Relaxed structures: Ibam Ba2ZnBi2(010) on Fm-3m Rb2SnCl6(100)

1 cell of Ba2ZnBi2(010) on 1 of Rb2SnCl6(100), with [001] along [011]; the film is strained by −0.1% and −3.0% in the plane and +1.1% along its normal. The learned potential PET-MAD placed the film on the substrate, for up to three pairs of terminations. DFT then relaxed up to 6 Å on each side of the interface, with the rest of the substrate held and the rest of the film rigid, and the same atoms of each slab alone.

The interface (16 Ba, 16 Bi, 24 Cl, 8 Rb, 4 Sn and 8 Zn atoms), relaxed in r2SCAN+rVV10:
76
Lattice="7.087 0 0 0 7.087 0 0 0 61.44" pbc="T T F"
Cl 3.537 3.537 6.574
Rb 3.535 0.002 6.99
Sn 3.545 3.539 9.04
Cl 1.82 1.81 9.076
Cl 5.266 1.808 9.069
Cl 1.823 5.269 9.073
Cl 5.266 5.269 9.064
Cl 3.549 3.543 11.49
Rb 0.003 3.543 11.561
Rb 3.546 7.085 11.633
Cl 7.085 7.086 11.657
Sn 0 0 14.104
Cl 1.728 1.728 14.104
Cl 5.359 1.728 14.104
Cl 1.728 5.359 14.104
Cl 5.359 5.359 14.104
Cl 0 0 16.547
Rb 3.543 0 16.61
Rb 0 3.543 16.61
Cl 3.543 3.543 16.672
Cl 1.816 1.816 19.115
Cl 5.271 1.816 19.115
Sn 3.543 3.543 19.115
Cl 1.816 5.271 19.115
Cl 5.271 5.271 19.115
Rb 3.546 0.005 21.645
Cl 3.544 3.548 21.56
Rb 0.001 3.552 21.587
Cl 0.006 0.006 21.676
Sn 0.003 0.018 24.12
Cl 5.339 1.728 24.149
Cl 1.724 1.752 24.104
Cl 5.369 5.37 24.111
Cl 1.754 5.395 24.167
Rb 0.002 3.56 26.179
Cl 7.086 0.03 26.667
Ba 5.308 1.458 29.204
Ba 1.789 5.72 29.195
Bi 1.795 2.172 29.425
Bi 5.304 5.005 29.423
Zn 0.007 3.592 31.078
Zn 3.549 3.593 31.09
Bi 5.325 2.076 32.731
Bi 1.774 5.107 32.73
Ba 1.777 1.551 33.049
Ba 5.322 5.632 33.05
Ba 5.326 2.121 36.353
Ba 1.774 5.065 36.358
Bi 1.793 1.531 36.691
Bi 5.31 5.653 36.696
Zn 0.003 0.053 38.33
Zn 3.547 0.052 38.341
Bi 5.334 1.535 39.973
Bi 1.765 5.658 39.975
Ba 1.781 2.126 40.312
Ba 5.318 5.066 40.312
Ba 5.317 1.521 43.632
Ba 1.783 5.665 43.627
Bi 1.766 2.109 43.97
Bi 5.336 5.074 43.966
Zn 0.004 3.595 45.615
Zn 3.546 3.597 45.604
Bi 5.309 2.115 47.249
Bi 1.791 5.078 47.248
Ba 1.774 1.523 47.587
Ba 5.324 5.669 47.586
Ba 5.326 2.121 50.902
Ba 1.774 5.065 50.907
Bi 1.778 1.545 51.271
Bi 5.323 5.64 51.275
Zn 0.01 0.053 52.882
Zn 3.552 0.055 52.88
Bi 5.324 1.548 54.535
Bi 1.787 5.646 54.537
Ba 1.777 2.074 54.832
Ba 5.327 5.123 54.837

The strained slab of Ibam Ba2ZnBi2(010) alone (16 Ba, 16 Bi and 8 Zn atoms), relaxed in r2SCAN+rVV10:
40
Lattice="7.087 0 0 0 7.087 0 0 0 40.32" pbc="T T F"
Ba 5.326 1.588 7.369
Ba 1.783 5.639 7.37
Bi 1.783 2.114 7.61
Bi 5.326 5.113 7.612
Zn 0.011 3.612 9.259
Zn 3.554 3.613 9.259
Bi 5.327 2.115 10.9
Bi 1.782 5.106 10.903
Ba 1.784 1.553 11.223
Ba 5.326 5.666 11.226
Ba 5.328 2.128 14.541
Ba 1.775 5.071 14.546
Bi 1.794 1.538 14.879
Bi 5.311 5.66 14.883
Zn 0.004 0.06 16.517
Zn 3.549 0.058 16.528
Bi 5.336 1.541 18.161
Bi 1.767 5.665 18.162
Ba 1.782 2.132 18.499
Ba 5.319 5.073 18.5
Ba 5.318 1.528 21.82
Ba 1.784 5.671 21.815
Bi 1.768 2.116 22.158
Bi 5.338 5.081 22.153
Zn 0.005 3.602 23.803
Zn 3.548 3.604 23.791
Bi 5.31 2.121 25.436
Bi 1.792 5.085 25.435
Ba 1.776 1.529 25.774
Ba 5.326 5.676 25.774
Ba 5.328 2.128 29.089
Ba 1.775 5.071 29.094
Bi 1.78 1.552 29.459
Bi 5.324 5.647 29.462
Zn 0.012 0.06 31.069
Zn 3.554 0.062 31.068
Bi 5.326 1.555 32.722
Bi 1.788 5.652 32.725
Ba 1.778 2.08 33.019
Ba 5.328 5.13 33.024
